Relaxed structures: amorphous Co70Ga20B10

A learned potential made each cell by melting and quenching, and DFT then relaxed it at 0 K.

A cell of the glass, with its volume free (10 B, 70 Co and 20 Ga atoms), relaxed in r2SCAN:
100
Lattice="10.3181 0 0 0 10.3181 0 0 0 10.3181" pbc="T T T"
Co 1.38 4.083 0.011
B 3.048 2.959 0.077
Co 8.723 6.787 0.247
Co 8.979 1.004 0.448
Co 6.341 3.776 0.386
Co 4.15 7.402 0.397
Ga 3.758 0.017 0.617
Co 1.789 1.518 0.626
Co 6.231 6.209 0.722
Co 4.02 4.719 0.933
Co 0.81 7.733 0.864
Ga 6.517 1.223 1.25
Ga 6.009 8.806 1.17
Co 8.676 9.087 1.199
Co 10.191 2.815 1.279
Co 4.28 2.307 1.508
Co 0.086 5.516 1.757
Ga 2.405 6.144 1.846
Co 7.97 2.915 1.917
Ga 7.97 5.207 2.047
Co 2.999 8.625 2.108
Co 0.541 9.985 2.072
Co 2.186 3.392 2.233
B 9.497 7.374 2.199
Co 4.867 6.276 2.586
Co 7.414 7.441 2.604
B 0.873 1.777 2.68
Co 4.918 0.16 2.803
Co 5.82 3.915 2.768
Co 2.616 0.828 2.884
Co 9.013 1.033 2.87
Co 7.207 9.79 3.122
Co 0.93 7.542 3.247
Ga 9.959 3.784 3.419
Co 5.318 8.208 3.61
B 1.71 9.386 3.587
Co 6.792 1.797 3.776
Co 9.383 8.887 3.81
Co 1.381 5.253 3.929
Co 4.309 2.131 3.984
Co 9.033 6.318 3.971
Ga 3.817 4.539 4.057
Co 0.49 0.613 4.337
Co 7.783 3.906 4.339
Co 3.53 9.294 4.45
Co 6.436 5.918 4.522
Ga 3.085 7.008 4.456
Co 1.642 2.857 4.561
Co 7.279 8.169 4.942
Co 5.699 0.128 5.075
Co 8.176 0.155 5.189
Co 5.775 3.411 5.305
Ga 2.84 0.917 5.417
Ga 9.455 2.182 5.537
Co 1.251 8.939 5.473
Ga 0.376 6.713 5.634
Co 9.752 4.593 5.784
B 8.284 6.341 5.852
Co 2.344 5.197 6.105
Ga 4.985 8.245 6.103
B 9.987 10.102 6.051
Ga 3.703 3.192 6.36
Co 9.089 8.336 6.373
Co 7.207 1.994 6.489
Co 7.252 4.737 6.513
Co 4.905 5.459 6.645
Co 1.002 1.056 6.805
Co 4.882 1.179 7.016
Ga 1.165 3.311 6.968
Co 6.748 6.989 7.148
Co 3.113 9.572 7.091
Co 6.835 9.618 7.104
Ga 2.094 7.432 7.282
Co 8.864 0.545 7.746
Ga 8.858 3.642 7.791
B 3.276 5.711 7.836
Co 9.007 6.157 7.816
Co 0.661 9.374 7.77
Co 5.775 3.429 7.985
B 6.546 1.045 8.181
Co 0.818 5.257 8.164
Co 4.257 7.49 8.242
Co 3.09 3.893 8.531
Ga 2.739 1.084 8.614
Ga 8.548 8.508 8.714
Co 4.931 9.66 8.738
Co 0.339 7.475 8.932
Co 7.226 5.28 9.004
Ga 0.169 2.068 9.112
Co 4.928 5.474 9.145
Co 7.658 2.321 9.342
Co 6.357 7.773 9.329
Co 5.15 1.606 9.537
Co 2.525 8.777 9.454
Co 2.443 6.205 9.637
Co 7.144 10.157 9.696
B 4.598 3.493 9.761
Ga 0.378 9.83 10.04
Co 9.123 4.326 10.13
B 0.252 5.838 10.085

A cell of the glass, with its volume free (10 B, 70 Co and 20 Ga atoms), relaxed in r2SCAN:
100
Lattice="10.3676 0 0 0 10.3676 0 0 0 10.3676" pbc="T T T"
Co 2.842 3.375 0.095
Co 7.835 3.932 0.14
Co 7.06 8.147 0.122
Ga 5.295 3.624 0.207
Ga 0.54 2.773 0.302
Ga 8.793 1.394 0.392
Co 1.366 9.519 0.78
Co 9.884 4.88 0.866
Co 4.101 5.825 0.88
Co 6.828 0.027 1.037
Co 4.692 1.263 1.148
Co 9.089 9.427 1.059
Co 5.029 9.066 1.229
B 3.241 10.002 1.228
Co 1.865 5.36 1.414
Co 8.283 6.581 1.592
Co 0.341 7.338 1.605
Co 2.403 1.472 1.682
Ga 6.933 2.393 1.852
Co 3.105 7.901 1.898
Co 3.762 3.765 2.197
B 8.217 4.547 2.246
Co 0.318 0.831 2.263
Co 9.322 2.911 2.256
Co 6.232 4.772 2.297
B 0.086 9.208 2.342
Ga 5.653 7.053 2.473
Co 7.326 8.601 2.465
Co 1.324 3.408 2.575
Ga 8.394 0.424 3.081
Co 5.857 0.353 3.215
B 3.725 1.958 3.206
Co 9.946 5.263 3.17
Co 3.654 10.279 3.193
Co 3.893 5.817 3.35
Co 1.55 9.082 3.538
Co 5.488 2.87 3.559
Ga 1.556 6.549 3.579
Co 9.419 7.976 3.61
Co 1.938 1.435 4.133
Ga 7.766 6.204 4.144
Co 9.92 1.88 4.238
Co 7.833 3.614 4.179
Ga 3.934 8.144 4.336
B 0.484 0.128 4.584
Co 3.332 3.657 4.567
Co 7.14 9.172 4.584
Ga 0.843 3.959 4.876
Co 5.868 4.909 4.946
Co 7.011 1.389 5.156
Co 4.303 1.512 5.152
Co 10.165 6.199 5.343
Co 8.904 0.034 5.517
B 5.713 2.946 5.514
Co 5.108 9.859 5.539
Co 0.286 8.76 5.602
Co 2.517 9.921 5.632
Co 6.01 7.363 5.729
Ga 3.823 5.819 5.767
Co 2.069 7.425 5.756
Co 8.469 7.868 5.972
Ga 9.253 2.641 6.238
Ga 2.436 2.26 6.426
Co 0.543 0.707 6.686
Co 7.125 3.544 6.772
Co 2.048 4.722 6.847
Co 8.104 5.719 6.757
Co 4.448 3.645 6.896
Co 6.866 9.581 6.961
Co 4.285 8.428 7.161
Co 5.722 1.485 7.257
Co 3.654 0.315 7.516
Ga 5.805 5.586 7.495
Co 0.029 7.109 7.528
Co 9.37 9.327 7.541
Co 8.058 1.11 7.609
Ga 10.15 4.715 7.584
Co 1.622 9.173 7.892
Ga 2.5 6.81 7.962
Co 7.219 7.647 8.147
Co 1.119 2.644 8.333
B 2.839 3.652 8.315
B 7.912 4.523 8.486
B 7.05 3.033 8.626
Co 9.151 2.78 8.714
Co 4.224 2.197 8.934
Co 3.954 5.123 9.006
Co 5.574 9.843 9.038
Co 10.286 0.442 9.127
Co 1.413 4.966 9.345
Co 8.852 6.11 9.34
Co 7.948 9.89 9.309
Ga 4.824 7.462 9.43
Ga 2.242 0.919 9.571
Ga 10.111 8.356 9.624
Co 6.524 1.601 9.701
Co 3.382 9.262 9.676
B 0.346 6.331 10.226
Co 2.128 7.262 10.202
Ga 6.547 5.837 10.275

A cell of the glass, with its volume free (10 B, 70 Co and 20 Ga atoms), relaxed in r2SCAN:
100
Lattice="10.3432 0 0 0 10.3432 0 0 0 10.3432" pbc="T T T"
Co 4.677 6.632 0.01
Co 6.889 4.574 0.149
Co 8.13 0.113 0.238
Ga 2.543 5.273 0.165
Co 2.02 10.141 0.289
Co 8.986 5.905 0.388
Co 7.425 2.327 0.524
Co 6.962 6.954 0.65
Co 5.406 0.558 0.734
Co 2.497 7.722 0.721
Co 9.064 8.25 1.035
B 0.735 8.582 1.069
Co 3.472 1.701 1.192
Ga 4.655 3.994 1.17
Co 0.621 6.388 1.617
Co 10.2 10.305 1.606
Ga 1.139 1.973 1.67
Ga 6.813 9.115 1.709
Co 9.567 4.031 1.759
Co 3.509 6.011 2.146
Ga 4.359 8.276 2.122
Co 9.036 1.789 2.317
Co 5.811 5.875 2.343
Co 6.836 1.085 2.456
Ga 1.943 4.263 2.538
Ga 7.18 3.743 2.71
Ga 8.32 6.659 2.749
Ga 2.068 9.885 2.693
Ga 4.854 2.074 3.135
Co 0.043 8.298 3.178
Co 8.534 9.851 3.277
Co 4.18 10.223 3.543
Co 10.34 5.402 3.613
Ga 1.986 6.978 3.635
Co 6.2 8.01 3.721
Co 2.598 2.247 3.838
Co 4.299 4.374 3.799
Co 0.287 0.593 4.14
Ga 0.176 3.03 4.158
Co 8.032 1.739 4.408
Co 4.332 6.646 4.37
Co 6.748 5.753 4.483
Ga 6.391 10.256 4.645
Co 8.425 4.089 4.849
Co 6.02 3.283 4.906
B 8.968 5.998 4.899
Co 8.304 8.001 4.894
B 2.525 0.561 4.985
Co 2.222 4.734 4.973
Co 1.901 9.014 4.972
B 10.187 9.033 5.099
Co 0.255 7.066 5.388
Ga 4.314 8.868 5.499
Co 4.352 1.466 5.584
B 3.709 3.338 5.575
Co 8.718 10.255 5.705
Co 1.679 2.298 6.082
Co 0.081 4.654 6.094
Co 6.076 7.177 6.148
Co 9.471 2.155 6.218
B 7.491 2.894 6.229
Co 4.491 5.185 6.283
Ga 2.568 6.987 6.282
Co 0.641 0.158 6.493
Co 6.8 1.087 6.673
Co 8.396 6.614 6.749
Co 6.887 4.832 6.762
B 8.765 3.935 6.925
Co 2.981 0.097 6.995
Co 5.474 3.063 7.18
Co 9.792 8.631 7.262
Ga 7.344 8.93 7.252
B 4.873 1.175 7.551
Ga 2.077 4.473 7.556
Co 5.138 9.574 7.63
Co 3.36 2.536 7.734
Ga 0.281 6.363 7.753
Co 4.578 7.305 7.865
Ga 8.919 0.679 8.154
Co 0.02 3.154 8.169
Co 1.764 8.865 8.222
Co 7.718 2.862 8.405
Ga 1.345 1.1 8.611
B 6.273 4.322 8.618
Co 8.606 5.095 8.57
Co 6.511 6.367 8.659
Co 2.556 6.723 8.724
Co 4.309 4.796 8.752
Co 6.444 0.754 8.986
Co 8.488 7.648 9.071
Co 3.783 0.764 9.287
Co 5.225 2.68 9.612
Co 3.843 8.81 9.562
Co 6.244 8.751 9.637
Co 10.173 9.607 9.639
Co 0.444 7.348 9.818
Co 2.327 2.915 9.894
Co 0.404 4.596 9.944
B 8.874 3.725 10.055
Co 9.858 1.956 10.224

A cell of the glass, with its volume free (10 B, 70 Co and 20 Ga atoms), relaxed in r2SCAN:
100
Lattice="10.3479 0 0 0 10.3479 0 0 0 10.3479" pbc="T T T"
Co 2.464 3.257 0.003
Co 6.501 9.249 0.121
B 1.843 10.287 0.064
Ga 4.589 4.492 0.239
Co 6.781 3.156 0.302
Ga 2.281 5.756 0.401
Ga 4.233 8.291 0.465
Co 8.948 1.594 0.65
Co 4.592 2.279 1.079
B 9.059 6.183 1.188
Co 8.808 3.924 1.416
Co 6.784 5.307 1.355
Ga 6.632 0.958 1.464
Co 2.466 1.348 1.583
Co 2.128 9.041 1.552
Co 8.462 9.686 1.646
Co 4.427 6.298 1.655
Co 7.542 7.454 1.821
Co 0.529 2.777 1.906
Co 4.381 10.29 1.923
Co 0.38 0.267 2.033
Co 10.159 8 1.977
Co 2.831 4.155 2.228
Co 0.368 5.304 2.2
Co 1.984 6.968 2.543
Co 7.225 2.871 2.763
Co 5.201 4.135 2.947
Ga 6.175 9.132 3.044
Co 4.007 8.183 3.068
Co 9.067 1.248 3.304
Ga 8.569 5.662 3.319
Ga 4.228 1.904 3.39
B 1.363 3.762 3.537
Ga 6.063 6.439 3.451
Ga 2.491 10.094 3.628
Co 3.708 5.916 3.89
Co 9.75 3.592 3.998
Ga 8.495 8.884 3.968
Co 1.31 1.859 4.069
Co 0.063 7.368 4.265
Ga 6.924 0.982 4.419
Co 1.495 5.529 4.411
Co 0.177 9.948 4.605
Co 3.262 3.778 4.666
Co 4.775 10.156 4.82
Co 2.467 7.742 4.934
B 9.878 1.824 5.044
Ga 7.472 3.742 5.014
Co 5.424 4.97 5.297
Co 4.93 7.518 5.311
Co 5.337 2.532 5.426
Co 7.413 6.621 5.49
Ga 9.606 5.386 5.691
Ga 3.097 1.702 5.841
Co 1.264 3.716 5.936
Co 6.804 8.912 5.881
Co 2.14 9.889 5.992
Co 8.742 0.436 6.094
B 0.817 8.395 6.085
B 3.928 8.987 6.122
Co 9.154 8.197 6.174
Co 3.305 5.848 6.254
Co 9.178 2.973 6.533
Co 0.738 1.353 6.555
Co 1.111 6.484 6.629
Ga 6.173 0.68 6.925
B 0.037 9.799 6.912
Co 6.662 2.998 7.318
Ga 4.34 4.03 7.31
Co 7.848 4.984 7.28
Co 5.665 6.366 7.261
Co 4.009 0.081 7.47
Co 2.868 7.98 7.472
B 8.101 1.671 7.569
Co 7.801 7.141 7.974
Co 7.995 9.461 8.07
Ga 0.497 3.06 8.23
Co 10.034 5.447 8.181
Co 0.023 8.1 8.218
Ga 5.448 8.601 8.199
Co 2.177 4.751 8.292
Co 1.52 10.087 8.392
Co 9.595 0.799 8.522
Ga 2.735 1.787 8.5
B 1.572 6.626 8.621
Co 6.258 4.769 8.939
Co 4.983 2.573 9.042
Co 3.919 6.427 8.966
Co 8.56 3.214 9.07
Co 7.103 1.198 9.229
Ga 4.675 0.339 9.778
Co 8.341 5.472 9.793
Co 2.047 8.219 9.759
Co 6.149 6.888 9.968
B 8.322 10.119 10.01
Co 8.491 7.929 10.083
Co 0.801 1.587 10.182
Co 0.252 4.255 10.307
Co 0.184 6.713 10.27
Co 10.292 9.47 10.278
